Relaxed structures from a DFT study of HI adsorbed on bare Ir(111)

They can include metastable forms and reference structures, such as a clean host or a free molecule. Learned potentials proposed many of the starting structures, and made any amorphous part.

A slab (HIIr64), relaxed in r2SCAN+rVV10 with the first 32 atoms held:
66
Lattice="10.8437 0 0 -5.4218 9.3909 0 0 0 24" pbc="T T F"
Ir 0 1.565 5
Ir 2.711 1.565 5
Ir 5.422 1.565 5
Ir 8.133 1.565 5
Ir -1.355 3.913 5
Ir 1.355 3.913 5
Ir 4.066 3.913 5
Ir 6.777 3.913 5
Ir -2.711 6.261 5
Ir 0 6.261 5
Ir 2.711 6.261 5
Ir 5.422 6.261 5
Ir -4.066 8.608 5
Ir -1.355 8.608 5
Ir 1.355 8.608 5
Ir 4.066 8.608 5
Ir 1.355 0.783 7.213
Ir 4.066 0.783 7.213
Ir 6.777 0.783 7.213
Ir 9.488 0.783 7.213
Ir 0 3.13 7.213
Ir 2.711 3.13 7.213
Ir 5.422 3.13 7.213
Ir 8.133 3.13 7.213
Ir -1.355 5.478 7.213
Ir 1.355 5.478 7.213
Ir 4.066 5.478 7.213
Ir 6.777 5.478 7.213
Ir -2.711 7.826 7.213
Ir 0 7.826 7.213
Ir 2.711 7.826 7.213
Ir 5.422 7.826 7.213
Ir 1.362 2.345 9.386
Ir 4.074 2.344 9.387
Ir 6.783 2.349 9.392
Ir -1.35 2.352 9.388
Ir -2.705 4.7 9.398
Ir 0.002 4.713 9.41
Ir 2.715 4.695 9.389
Ir 5.432 4.694 9.388
Ir -4.057 7.036 9.397
Ir -1.358 7.036 9.419
Ir 1.352 7.042 9.403
Ir 4.075 7.037 9.395
Ir -5.409 9.383 9.391
Ir -2.687 9.373 9.412
Ir 0.003 9.38 9.401
Ir 2.701 9.378 9.407
Ir 0 1.565 11.56
Ir 2.706 1.578 11.559
Ir 5.425 1.601 11.56
Ir 8.145 1.572 11.559
Ir -1.348 3.889 11.56
Ir 1.365 3.895 11.561
Ir 4.068 3.907 11.561
Ir 6.776 3.901 11.559
Ir -2.742 6.238 11.638
Ir 0.013 6.203 11.6
Ir 2.749 6.236 11.56
Ir 5.413 6.256 11.561
Ir -4.082 8.62 11.561
Ir -1.4 8.642 11.602
Ir 1.413 8.634 11.596
Ir 4.085 8.612 11.561
H -2.822 6.21 13.223
I 0.032 7.837 13.751

A slab (HIIr64), relaxed in rev-vdW-DF2 with the first 32 atoms held:
66
Lattice="10.9141 0 0 -5.4571 9.4519 0 0 0 24.156" pbc="T T F"
Ir 0 1.575 5.033
Ir 2.729 1.575 5.033
Ir 5.457 1.575 5.033
Ir 8.186 1.575 5.033
Ir -1.364 3.938 5.033
Ir 1.364 3.938 5.033
Ir 4.092 3.938 5.033
Ir 6.821 3.938 5.033
Ir -2.729 6.302 5.033
Ir 0 6.302 5.033
Ir 2.729 6.302 5.033
Ir 5.457 6.302 5.033
Ir -4.092 8.664 5.033
Ir -1.364 8.664 5.033
Ir 1.364 8.664 5.033
Ir 4.092 8.664 5.033
Ir 1.364 0.788 7.26
Ir 4.092 0.788 7.26
Ir 6.821 0.788 7.26
Ir 9.55 0.788 7.26
Ir 0 3.15 7.26
Ir 2.729 3.15 7.26
Ir 5.457 3.15 7.26
Ir 8.186 3.15 7.26
Ir -1.364 5.514 7.26
Ir 1.364 5.514 7.26
Ir 4.092 5.514 7.26
Ir 6.821 5.514 7.26
Ir -2.729 7.877 7.26
Ir 0 7.877 7.26
Ir 2.729 7.877 7.26
Ir 5.457 7.877 7.26
Ir -1.358 2.362 9.449
Ir -5.451 9.449 9.45
Ir 2.732 9.447 9.449
Ir 1.369 2.362 9.451
Ir 4.099 2.361 9.451
Ir 6.826 2.36 9.452
Ir -2.72 4.725 9.452
Ir 0.004 4.733 9.472
Ir 2.73 4.725 9.451
Ir 5.461 4.722 9.452
Ir -4.085 7.086 9.451
Ir -1.353 7.084 9.47
Ir 1.361 7.082 9.473
Ir 4.096 7.085 9.45
Ir -2.722 9.448 9.451
Ir 0.005 9.445 9.452
Ir 0.003 1.572 11.64
Ir 2.732 1.573 11.637
Ir 5.461 1.577 11.641
Ir 8.191 1.574 11.638
Ir -1.374 3.921 11.633
Ir 1.381 3.917 11.636
Ir 4.097 3.936 11.641
Ir 6.824 3.935 11.639
Ir -2.751 6.294 11.636
Ir 2.759 6.296 11.635
Ir 5.461 6.301 11.638
Ir -4.092 8.664 11.639
Ir -1.371 8.687 11.641
Ir 1.377 8.686 11.634
Ir 4.097 8.664 11.638
Ir 0.008 6.293 11.712
I -0.058 6.526 14.389
H 0.39 5.013 14.89

A slab (HIIr64), relaxed in vdW-DF2 with the first 32 atoms held:
66
Lattice="11.2731 0 0 -5.6365 9.7628 0 0 0 24.9504" pbc="T T F"
Ir 0 1.627 5.198
Ir 2.818 1.627 5.198
Ir 5.637 1.627 5.198
Ir 8.455 1.627 5.198
Ir -1.409 4.068 5.198
Ir 1.409 4.068 5.198
Ir 4.227 4.068 5.198
Ir 7.045 4.068 5.198
Ir -2.818 6.509 5.198
Ir 0 6.509 5.198
Ir 2.818 6.509 5.198
Ir 5.637 6.509 5.198
Ir -4.227 8.949 5.198
Ir -1.409 8.949 5.198
Ir 1.409 8.949 5.198
Ir 4.227 8.949 5.198
Ir 1.409 0.814 7.499
Ir 4.227 0.814 7.499
Ir 7.045 0.814 7.499
Ir 9.864 0.814 7.499
Ir 0 3.254 7.499
Ir 2.818 3.254 7.499
Ir 5.637 3.254 7.499
Ir 8.455 3.254 7.499
Ir -1.409 5.695 7.499
Ir 1.409 5.695 7.499
Ir 4.227 5.695 7.499
Ir 7.045 5.695 7.499
Ir -2.818 8.136 7.499
Ir 0 8.136 7.499
Ir 2.818 8.136 7.499
Ir 5.637 8.136 7.499
Ir -1.406 2.44 9.754
Ir 1.411 2.441 9.755
Ir 4.23 2.441 9.758
Ir 7.047 2.44 9.758
Ir -2.813 4.882 9.756
Ir 0.002 4.891 9.781
Ir 2.816 4.883 9.758
Ir 5.638 4.879 9.757
Ir -4.224 7.321 9.756
Ir -1.399 7.317 9.78
Ir 1.403 7.318 9.781
Ir 4.228 7.321 9.755
Ir -5.635 9.762 9.755
Ir -2.815 9.76 9.756
Ir 0.002 9.758 9.757
Ir 2.82 9.76 9.754
Ir 0.001 1.626 12.021
Ir 2.818 1.627 12.02
Ir 5.64 1.628 12.022
Ir 8.457 1.625 12.021
Ir -1.422 4.048 12.014
Ir 1.426 4.045 12.015
Ir 4.23 4.066 12.022
Ir 7.047 4.065 12.021
Ir -2.844 6.502 12.015
Ir 2.849 6.505 12.014
Ir 5.638 6.509 12.019
Ir -4.227 8.949 12.02
Ir 4.229 8.949 12.021
Ir -1.418 8.976 12.015
Ir 1.42 8.971 12.018
Ir 0.002 6.502 12.101
I 0.039 6.682 15.02
H -0.557 5.208 15.463

A slab (HIIr64), relaxed in RPBE with the first 32 atoms held:
66
Lattice="10.9911 0 0 -5.4956 9.5186 0 0 0 24.3264" pbc="T T F"
Ir 0 1.586 5.068
Ir 2.748 1.586 5.068
Ir 5.496 1.586 5.068
Ir 8.244 1.586 5.068
Ir -1.373 3.966 5.068
Ir 1.373 3.966 5.068
Ir 4.121 3.966 5.068
Ir 6.869 3.966 5.068
Ir -2.748 6.346 5.068
Ir 0 6.346 5.068
Ir 2.748 6.346 5.068
Ir 5.496 6.346 5.068
Ir -4.121 8.725 5.068
Ir -1.373 8.725 5.068
Ir 1.373 8.725 5.068
Ir 4.121 8.725 5.068
Ir 1.373 0.794 7.311
Ir 4.121 0.794 7.311
Ir 6.869 0.794 7.311
Ir 9.617 0.794 7.311
Ir 0 3.173 7.311
Ir 2.748 3.173 7.311
Ir 5.496 3.173 7.311
Ir 8.244 3.173 7.311
Ir -1.373 5.553 7.311
Ir 1.373 5.553 7.311
Ir 4.121 5.553 7.311
Ir 6.869 5.553 7.311
Ir -2.748 7.932 7.311
Ir 0 7.932 7.311
Ir 2.748 7.932 7.311
Ir 5.496 7.932 7.311
Ir -1.368 2.378 9.512
Ir 1.379 2.379 9.514
Ir 4.128 2.378 9.514
Ir 6.874 2.377 9.515
Ir -2.739 4.759 9.515
Ir 0.004 4.768 9.538
Ir 2.749 4.759 9.515
Ir 5.5 4.755 9.514
Ir -4.114 7.136 9.514
Ir -1.361 7.133 9.536
Ir 1.37 7.131 9.539
Ir 4.124 7.135 9.514
Ir -5.49 9.516 9.512
Ir -2.742 9.515 9.514
Ir 0.005 9.512 9.515
Ir 2.751 9.514 9.512
Ir 0.003 1.583 11.717
Ir 2.751 1.584 11.715
Ir 5.5 1.588 11.718
Ir 8.248 1.585 11.716
Ir -1.384 3.948 11.71
Ir 1.391 3.944 11.713
Ir 4.126 3.963 11.719
Ir 6.871 3.962 11.716
Ir -2.771 6.339 11.713
Ir 2.778 6.34 11.712
Ir 5.499 6.345 11.715
Ir -4.121 8.725 11.716
Ir -1.38 8.748 11.718
Ir 1.386 8.748 11.71
Ir 4.126 8.725 11.716
Ir 0.008 6.338 11.811
I -0.079 6.552 14.556
H 0.543 5.122 15.095

A slab (HIIr64), relaxed in rev-vdW-DF2 with the first 32 atoms held:
66
Lattice="10.9141 0 0 -5.4571 9.4519 0 0 0 24.156" pbc="T T F"
Ir 0 1.575 5.033
Ir 2.729 1.575 5.033
Ir 5.457 1.575 5.033
Ir 8.186 1.575 5.033
Ir -1.364 3.938 5.033
Ir 1.364 3.938 5.033
Ir 4.092 3.938 5.033
Ir 6.821 3.938 5.033
Ir -2.729 6.302 5.033
Ir 0 6.302 5.033
Ir 2.729 6.302 5.033
Ir 5.457 6.302 5.033
Ir -4.092 8.664 5.033
Ir -1.364 8.664 5.033
Ir 1.364 8.664 5.033
Ir 4.092 8.664 5.033
Ir 1.364 0.788 7.26
Ir 4.092 0.788 7.26
Ir 6.821 0.788 7.26
Ir 9.55 0.788 7.26
Ir 0 3.15 7.26
Ir 2.729 3.15 7.26
Ir 5.457 3.15 7.26
Ir 8.186 3.15 7.26
Ir -1.364 5.514 7.26
Ir 1.364 5.514 7.26
Ir 4.092 5.514 7.26
Ir 6.821 5.514 7.26
Ir -2.729 7.877 7.26
Ir 0 7.877 7.26
Ir 2.729 7.877 7.26
Ir 5.457 7.877 7.26
Ir -1.36 2.367 9.449
Ir 1.37 2.361 9.446
Ir 4.099 2.361 9.447
Ir 2.732 4.726 9.45
Ir 5.466 4.725 9.45
Ir 6.827 2.364 9.452
Ir -2.724 4.732 9.459
Ir 0.001 4.744 9.47
Ir -4.084 7.083 9.458
Ir -1.368 7.083 9.48
Ir 1.36 7.088 9.465
Ir 4.1 7.084 9.455
Ir -5.446 9.445 9.45
Ir -2.706 9.436 9.472
Ir 0.002 9.442 9.463
Ir 2.718 9.44 9.467
Ir -0.001 1.576 11.636
Ir 2.722 1.589 11.635
Ir 5.459 1.612 11.636
Ir 8.197 1.583 11.635
Ir -1.358 3.915 11.636
Ir 1.373 3.921 11.637
Ir 4.094 3.934 11.637
Ir 6.819 3.927 11.636
Ir 2.765 6.279 11.635
Ir 5.447 6.298 11.637
Ir -4.11 8.677 11.637
Ir 4.111 8.669 11.637
Ir 0.013 6.243 11.672
Ir -2.759 6.28 11.708
Ir -1.411 8.701 11.674
Ir 1.421 8.692 11.669
H -2.843 6.255 13.308
I 0.03 7.887 13.846

A slab (HIIr64), relaxed in vdW-DF2 with the first 32 atoms held:
66
Lattice="11.2731 0 0 -5.6365 9.7628 0 0 0 24.9504" pbc="T T F"
Ir 0 1.627 5.198
Ir 2.818 1.627 5.198
Ir 5.637 1.627 5.198
Ir 8.455 1.627 5.198
Ir -1.409 4.068 5.198
Ir 1.409 4.068 5.198
Ir 4.227 4.068 5.198
Ir 7.045 4.068 5.198
Ir -2.818 6.509 5.198
Ir 0 6.509 5.198
Ir 2.818 6.509 5.198
Ir 5.637 6.509 5.198
Ir -4.227 8.949 5.198
Ir -1.409 8.949 5.198
Ir 1.409 8.949 5.198
Ir 4.227 8.949 5.198
Ir 1.409 0.814 7.499
Ir 4.227 0.814 7.499
Ir 7.045 0.814 7.499
Ir 9.864 0.814 7.499
Ir 0 3.254 7.499
Ir 2.818 3.254 7.499
Ir 5.637 3.254 7.499
Ir 8.455 3.254 7.499
Ir -1.409 5.695 7.499
Ir 1.409 5.695 7.499
Ir 4.227 5.695 7.499
Ir 7.045 5.695 7.499
Ir -2.818 8.136 7.499
Ir 0 8.136 7.499
Ir 2.818 8.136 7.499
Ir 5.637 8.136 7.499
Ir 1.41 2.44 9.749
Ir -1.408 2.448 9.752
Ir 4.23 2.44 9.751
Ir 7.049 2.446 9.756
Ir -2.816 4.893 9.765
Ir -0.003 4.912 9.786
Ir 2.818 4.883 9.754
Ir 5.644 4.883 9.754
Ir -4.219 7.315 9.765
Ir -1.419 7.315 9.793
Ir 1.4 7.324 9.773
Ir 4.234 7.319 9.759
Ir -2.792 9.742 9.786
Ir 2.796 9.748 9.782
Ir -5.628 9.757 9.754
Ir -0.002 9.752 9.771
Ir -0.004 1.63 12.014
Ir 2.808 1.647 12.016
Ir 8.464 1.64 12.015
Ir 5.636 1.673 12.013
Ir -1.407 4.043 12.016
Ir 1.418 4.048 12.017
Ir 4.224 4.064 12.017
Ir 7.041 4.056 12.014
Ir 2.86 6.482 12.012
Ir 5.621 6.508 12.017
Ir -4.252 8.965 12.018
Ir 4.247 8.956 12.017
Ir 0.011 6.44 12.056
Ir -2.86 6.484 12.119
Ir -1.469 8.996 12.057
Ir 1.475 8.985 12.054
H -2.923 6.475 13.729
I 0.053 8.156 14.359

A slab (HIIr64), relaxed in RPBE with the first 32 atoms held:
66
Lattice="10.9911 0 0 -5.4956 9.5186 0 0 0 24.3264" pbc="T T F"
Ir 0 1.586 5.068
Ir 2.748 1.586 5.068
Ir 5.496 1.586 5.068
Ir 8.244 1.586 5.068
Ir -1.373 3.966 5.068
Ir 1.373 3.966 5.068
Ir 4.121 3.966 5.068
Ir 6.869 3.966 5.068
Ir -2.748 6.346 5.068
Ir 0 6.346 5.068
Ir 2.748 6.346 5.068
Ir 5.496 6.346 5.068
Ir -4.121 8.725 5.068
Ir -1.373 8.725 5.068
Ir 1.373 8.725 5.068
Ir 4.121 8.725 5.068
Ir 1.373 0.794 7.311
Ir 4.121 0.794 7.311
Ir 6.869 0.794 7.311
Ir 9.617 0.794 7.311
Ir 0 3.173 7.311
Ir 2.748 3.173 7.311
Ir 5.496 3.173 7.311
Ir 8.244 3.173 7.311
Ir -1.373 5.553 7.311
Ir 1.373 5.553 7.311
Ir 4.121 5.553 7.311
Ir 6.869 5.553 7.311
Ir -2.748 7.932 7.311
Ir 0 7.932 7.311
Ir 2.748 7.932 7.311
Ir 5.496 7.932 7.311
Ir -1.37 2.384 9.512
Ir 1.379 2.377 9.51
Ir 4.128 2.377 9.51
Ir 6.875 2.381 9.516
Ir -2.743 4.765 9.523
Ir 0.001 4.779 9.537
Ir 2.751 4.759 9.513
Ir 5.505 4.758 9.512
Ir -4.113 7.132 9.521
Ir -1.378 7.132 9.546
Ir 1.369 7.138 9.53
Ir 4.13 7.133 9.518
Ir -5.484 9.511 9.514
Ir -2.724 9.5 9.538
Ir 0.002 9.507 9.528
Ir 2.735 9.505 9.533
Ir -0.001 1.587 11.714
Ir 2.741 1.6 11.713
Ir 5.497 1.624 11.713
Ir 8.255 1.594 11.713
Ir -1.368 3.941 11.714
Ir 1.383 3.948 11.715
Ir 4.122 3.961 11.715
Ir 6.866 3.953 11.713
Ir 2.786 6.321 11.713
Ir 5.484 6.341 11.715
Ir -4.14 8.738 11.715
Ir 4.14 8.73 11.715
Ir -2.782 6.322 11.794
Ir 0.013 6.286 11.755
Ir -1.421 8.762 11.757
Ir 1.432 8.753 11.752
H -2.87 6.291 13.39
I 0.033 7.944 13.951
